Relaxed surfaces of CuGeAs2 (I-42d)

Miller indices refer to the conventional cell with roughly a = 5.7 Å, c = 11.1 Å. A slab's termination, or an adsorbate's site, needn't be the most stable one. Unless it was free, the lattice is the bulk crystal's, which may come from another functional.

A (110) slab with S added as an adsorbate (12 As, 6 Cu, 6 Ge and 1 S atoms), relaxed in RPBE with the first 12 atoms held:
25
Lattice="6.886 0 0 -2.1347 6.5467 0 0 0 24.3812" pbc="T T F"
As -1.031 5.992 5.734
As 3.831 2.496 5.831
Cu -1.072 3.696 6.328
Ge 3.283 0.284 6.515
Cu 2.423 2.985 7.702
Ge 4.738 6.448 7.905
As 0.056 2.41 7.953
As 2.455 5.408 8.044
As 3.385 2.324 9.857
Cu 1.304 6.452 9.87
Ge 5.735 3.24 9.976
As -0.988 5.744 10.024
As 2.417 5.683 11.817
Ge 2.327 3.191 11.932
As -0.02 2.298 12.035
Cu 4.686 6.434 11.991
As -1.01 5.14 13.604
Ge 1.147 6.359 13.834
As 3.456 2.318 14.028
Cu 5.88 2.772 14.276
Ge 6.53 0.003 14.91
Cu 1.836 3.235 15.481
As 2.309 5.592 15.849
S -0.218 3.139 16.471
As 1.001 1.237 16.596

A (110) slab with S added as an adsorbate (12 As, 6 Cu, 6 Ge and 1 S atoms), relaxed in RPBE with the first 12 atoms held:
25
Lattice="6.886 0 0 -2.1347 6.5467 0 0 0 24.3812" pbc="T T F"
As -1.031 5.992 5.734
As 3.831 2.496 5.831
Cu -1.072 3.696 6.328
Ge 3.283 0.284 6.515
Cu 2.423 2.985 7.702
Ge 4.738 6.448 7.905
As 0.056 2.41 7.953
As 2.455 5.408 8.044
As 3.385 2.324 9.857
Cu 1.304 6.452 9.87
Ge 5.735 3.24 9.976
As -0.988 5.744 10.024
Ge 2.273 3.249 11.893
As 2.391 5.761 11.898
As -0.063 2.322 12.043
Cu 4.697 6.44 11.961
As 3.481 2.383 13.897
As -1.14 5.443 13.888
Ge 1.149 6.436 14.003
Cu 5.87 2.915 14.255
Ge 6.564 0.437 15.398
Cu 2.618 3.913 15.448
As 0.532 2.948 16.136
As 2.252 6.129 16.21
S 0.847 1.042 17.3

A (110) slab (12 As, 6 Cu and 6 Ge atoms), relaxed in RPBE with the first 12 atoms held:
24
Lattice="6.886 0 0 -2.1347 6.5467 0 0 0 24.3812" pbc="T T F"
As -1.031 5.992 5.734
As 3.831 2.496 5.831
Cu -1.072 3.696 6.328
Ge 3.283 0.284 6.515
Cu 2.423 2.985 7.702
Ge 4.738 6.448 7.905
As 0.056 2.41 7.953
As 2.455 5.408 8.044
As 3.385 2.324 9.857
Cu 1.304 6.452 9.87
Ge 5.735 3.24 9.976
As -0.988 5.744 10.024
Ge 2.294 3.239 11.908
As 2.454 5.744 11.857
As -0.059 2.327 12.028
Cu 4.748 6.452 12.01
As -0.99 5.416 13.843
As 3.5 2.412 13.931
Ge 1.297 6.451 13.977
Cu 5.865 2.991 14.178
Ge 6.727 0.289 15.375
Cu 2.366 3.693 15.556
As 0.377 2.504 16.055
As 2.41 5.991 16.148
